Relaxed surfaces of Ge2SeS (Pmc21)

Miller indices refer to the conventional cell with roughly a = 3.7 Å, b = 4.5 Å, c = 10.7 Å. A slab's termination, or an adsorbate's site, needn't be the most stable one. Unless it was free, the lattice is the bulk crystal's, which may come from another functional.

A (012) slab (12 Ge, 6 S and 6 Se atoms), relaxed in r2SCAN+rVV10 with the first 8 atoms held:
24
Lattice="3.7029 0 0 0 14.0171 0 0 0 22.7932" pbc="T T F"
Se 0 10.651 10.4
S 1.851 13.738 10.744
Ge 1.851 3.75 10.862
Ge 0 7.369 10.974
Ge 0 0.987 11.724
Ge 1.851 11.591 11.857
Se 0 5.018 12.043
S 1.851 8.111 12.394
Se 0 7.707 6.914
S 1.851 10.739 7.248
Ge 0 5.185 7.569
Ge 0 11.953 8.238
Ge 1.851 0.525 8.311
Ge 1.851 8.582 8.403
Se 0 2.142 8.697
S 1.851 5.484 9.141
Se 0 13.269 13.641
S 1.851 2.479 13.925
Ge 0 10.223 14.344
Ge 1.851 6.726 14.372
Ge 0 3.884 14.474
Ge 1.851 13.446 15.362
Se 0 7.959 15.566
S 1.851 11.033 15.73
